Relaxed structures from a DFT study of Si on Al's site at the 1/2⟨110⟩ edge dislocation in Al (Fm-3m)

They can include metastable forms and reference structures, such as a clean host or a free molecule. Learned potentials proposed many of the starting structures, and made any amorphous part.

The defect in the perfect supercell (Al287Si), relaxed in PBEsol with the first 48 atoms held:
288
Lattice="22.7141 0 0 11.357 20.8642 0 0 0 9.8355" pbc="T T T"
Al 5.679 6.955 0
Al 8.518 6.955 0
Al 11.357 6.955 0
Al 14.196 6.955 0
Al 9.937 2.318 0.82
Al 18.455 9.273 0.82
Al 21.294 9.273 0.82
Al 24.134 9.273 0.82
Al 21.294 16.228 0.82
Al 8.518 4.637 1.639
Al 11.357 4.637 1.639
Al 19.875 11.591 1.639
Al 22.714 11.591 1.639
Al 9.937 0 2.459
Al 7.098 6.955 2.459
Al 9.937 6.955 2.459
Al 12.777 6.955 2.459
Al 21.294 13.91 2.459
Al 17.036 9.273 3.279
Al 19.875 9.273 3.279
Al 22.714 9.273 3.279
Al 25.553 9.273 3.279
Al 9.937 4.637 4.098
Al 21.294 11.591 4.098
Al 5.679 6.955 4.918
Al 8.518 6.955 4.918
Al 11.357 6.955 4.918
Al 14.196 6.955 4.918
Al 9.937 2.318 5.737
Al 18.455 9.273 5.737
Al 21.294 9.273 5.737
Al 24.134 9.273 5.737
Al 21.294 16.228 5.737
Al 8.518 4.637 6.557
Al 11.357 4.637 6.557
Al 19.875 11.591 6.557
Al 22.714 11.591 6.557
Al 9.937 0 7.377
Al 7.098 6.955 7.377
Al 9.937 6.955 7.377
Al 12.777 6.955 7.377
Al 21.294 13.91 7.377
Al 17.036 9.273 8.196
Al 19.875 9.273 8.196
Al 22.714 9.273 8.196
Al 25.553 9.273 8.196
Al 9.937 4.637 9.016
Al 21.294 11.591 9.016
Al 5.675 -0.001 0
Al 8.517 0 0.001
Al 11.356 -0.001 -0.001
Al 17.034 6.954 0
Al 19.873 6.953 0.001
Al 22.712 6.953 0
Al 25.553 6.954 0.001
Al 14.194 13.912 -0.001
Al 17.035 13.911 0.001
Al 19.875 13.91 0
Al 22.715 13.91 -0.001
Al 25.555 13.91 0
Al 14.193 20.862 0
Al 28.395 20.86 0
Al 1.416 2.312 0.819
Al 4.256 2.316 0.821
Al 7.097 2.318 0.82
Al 12.777 2.318 0.819
Al 15.616 2.316 0.82
Al 18.457 2.312 0.819
Al 21.292 2.313 0.818
Al 7.099 9.275 0.819
Al 9.938 9.275 0.82
Al 12.778 9.275 0.819
Al 15.616 9.273 0.819
Al 26.973 9.273 0.82
Al 9.937 16.244 0.81
Al 12.773 16.232 0.819
Al 15.614 16.23 0.819
Al 18.454 16.228 0.82
Al 24.135 16.228 0.818
Al 26.975 16.229 0.818
Al 29.815 16.232 0.817
Al 2.838 4.635 1.64
Al 5.678 4.636 1.641
Al 14.197 4.635 1.64
Al 17.036 4.635 1.639
Al 19.874 4.633 1.64
Al 22.712 4.633 1.64
Al 8.519 11.595 1.639
Al 11.357 11.595 1.639
Al 14.196 11.592 1.64
Al 17.035 11.591 1.639
Al 25.554 11.592 1.64
Al 28.393 11.593 1.639
Al 11.348 18.545 1.628
Al 14.192 18.547 1.639
Al 17.034 18.546 1.639
Al 19.874 18.547 1.64
Al 22.713 18.546 1.638
Al 25.555 18.546 1.637
Al 28.396 18.547 1.637
Al 31.24 18.546 1.625
Al 4.258 0 2.46
Al 7.097 -0.001 2.459
Al 12.777 0 2.458
Al 15.616 0.001 2.459
Al 4.258 6.954 2.459
Al 15.616 6.955 2.46
Al 18.454 6.953 2.46
Al 21.293 6.952 2.46
Al 24.133 6.953 2.459
Al 9.938 13.918 2.457
Al 12.777 13.913 2.459
Al 15.615 13.912 2.459
Al 18.454 13.91 2.459
Al 24.135 13.908 2.458
Al 26.974 13.91 2.458
Al 29.813 13.911 2.458
Al 12.774 20.861 2.459
Al 29.813 20.861 2.458
Al 32.65 20.859 2.453
Al 2.838 2.318 3.28
Al 5.677 2.318 3.28
Al 8.517 2.319 3.278
Al 11.357 2.318 3.279
Al 14.197 2.318 3.278
Al 17.036 2.316 3.279
Al 19.874 2.314 3.279
Al 22.713 2.314 3.277
Al 5.679 9.274 3.28
Al 8.518 9.276 3.278
Al 11.358 9.275 3.279
Al 14.197 9.273 3.279
Al 11.355 16.233 3.279
Al 14.193 16.229 3.279
Al 17.035 16.228 3.278
Al 19.874 16.228 3.278
Al 22.714 16.229 3.279
Al 25.554 16.229 3.278
Al 28.395 16.229 3.277
Al 31.234 16.232 3.277
Al 4.258 4.635 4.098
Al 7.098 4.637 4.098
Al 12.777 4.637 4.098
Al 15.616 4.636 4.098
Al 18.454 4.634 4.099
Al 21.293 4.633 4.099
Al 24.133 4.634 4.099
Al 7.099 11.594 4.098
Al 9.939 11.595 4.097
Al 12.777 11.594 4.097
Al 15.616 11.592 4.098
Al 18.454 11.591 4.098
Al 24.133 11.591 4.098
Al 26.974 11.593 4.098
Al 12.77 18.546 4.099
Al 15.613 18.547 4.1
Al 18.453 18.545 4.098
Al 21.294 18.546 4.098
Al 24.135 18.547 4.099
Al 26.975 18.546 4.096
Al 29.818 18.546 4.097
Al 32.651 18.546 4.098
Al 2.837 -0.001 4.92
Al 5.677 -0.001 4.918
Al 8.517 -0.001 4.918
Al 11.357 0 4.918
Al 14.197 0 4.918
Al 17.038 -0.001 4.918
Al 17.035 6.954 4.917
Al 19.874 6.952 4.917
Al 22.714 6.952 4.918
Al 25.553 6.954 4.917
Al 8.519 13.914 4.919
Al 11.357 13.914 4.918
Al 14.195 13.912 4.917
Al 17.034 13.91 4.918
Al 19.874 13.91 4.917
Al 22.714 13.909 4.918
Al 25.554 13.91 4.917
Al 28.394 13.91 4.917
Al 11.354 20.86 4.919
Al 31.233 20.86 4.917
Al 1.418 2.317 5.739
Al 4.257 2.318 5.738
Al 7.096 2.32 5.738
Al 12.777 2.318 5.737
Al 15.616 2.316 5.737
Al 18.454 2.315 5.737
Al 21.294 2.31 5.74
Al 7.099 9.275 5.738
Al 9.939 9.276 5.736
Al 12.777 9.275 5.737
Al 15.616 9.273 5.737
Al 26.974 9.274 5.738
Al 9.938 16.233 5.744
Al 12.776 16.231 5.739
Al 15.615 16.227 5.738
Al 18.454 16.228 5.739
Al 24.134 16.229 5.737
Al 26.974 16.229 5.736
Al 29.814 16.231 5.738
Al 2.839 4.635 6.557
Al 5.678 4.636 6.557
Al 14.197 4.636 6.557
Al 17.035 4.636 6.557
Al 19.875 4.633 6.557
Al 22.713 4.632 6.558
Al 8.52 11.595 6.557
Al 11.358 11.595 6.556
Al 14.195 11.594 6.557
Al 17.035 11.593 6.556
Al 25.554 11.592 6.556
Al 28.394 11.594 6.556
Al 11.348 18.546 6.572
Al 14.192 18.545 6.559
Al 17.033 18.546 6.559
Al 19.875 18.546 6.558
Al 22.715 18.546 6.556
Al 25.555 18.546 6.557
Al 28.396 18.545 6.558
Al 31.24 18.547 6.569
Al 4.256 -0.001 7.378
Al 7.096 0 7.378
Al 12.777 0 7.376
Al 15.617 -0.002 7.378
Al 4.258 6.955 7.376
Al 15.616 6.955 7.377
Al 18.454 6.953 7.378
Al 21.294 6.953 7.376
Al 24.133 6.953 7.378
Al 9.939 13.915 7.378
Al 12.775 13.916 7.378
Al 15.615 13.912 7.377
Al 18.455 13.91 7.377
Al 24.134 13.91 7.377
Al 26.975 13.912 7.376
Al 29.815 13.916 7.378
Al 32.651 20.848 7.386
Al 12.773 20.86 7.379
Al 29.815 20.86 7.378
Al 2.837 2.315 8.198
Al 5.677 2.318 8.196
Al 8.517 2.318 8.197
Al 11.356 2.318 8.197
Al 14.196 2.317 8.196
Al 17.037 2.316 8.197
Al 19.875 2.313 8.198
Al 22.712 2.313 8.198
Al 5.679 9.274 8.195
Al 8.52 9.275 8.196
Al 11.358 9.275 8.195
Al 14.198 9.274 8.196
Al 11.349 16.245 8.202
Al 14.193 16.232 8.197
Al 17.033 16.23 8.198
Al 19.875 16.229 8.197
Al 22.714 16.228 8.195
Al 25.556 16.229 8.196
Al 28.395 16.231 8.196
Al 31.239 16.243 8.201
Al 4.257 4.635 9.017
Al 7.098 4.636 9.016
Al 12.777 4.636 9.015
Al 15.617 4.635 9.016
Al 18.454 4.634 9.016
Al 21.293 4.636 9.017
Al 24.131 4.634 9.019
Al 7.1 11.594 9.013
Al 9.938 11.592 9.015
Al 12.777 11.594 9.016
Al 15.615 11.593 9.016
Al 18.455 11.592 9.016
Al 24.134 11.592 9.015
Al 26.975 11.593 9.015
Al 12.758 18.547 9.015
Al 15.608 18.546 9.017
Al 18.452 18.546 9.017
Al 21.294 18.546 9.016
Al 24.136 18.546 9.015
Al 26.98 18.546 9.014
Al 29.83 18.545 9.017
Si 32.651 18.546 9.016
Al 14.198 -0.002 9.833
Al 8.52 13.915 9.834
Al 11.357 13.915 9.833
Al 28.394 13.912 9.834
Al 11.349 20.849 9.83
Al 31.239 20.847 9.83
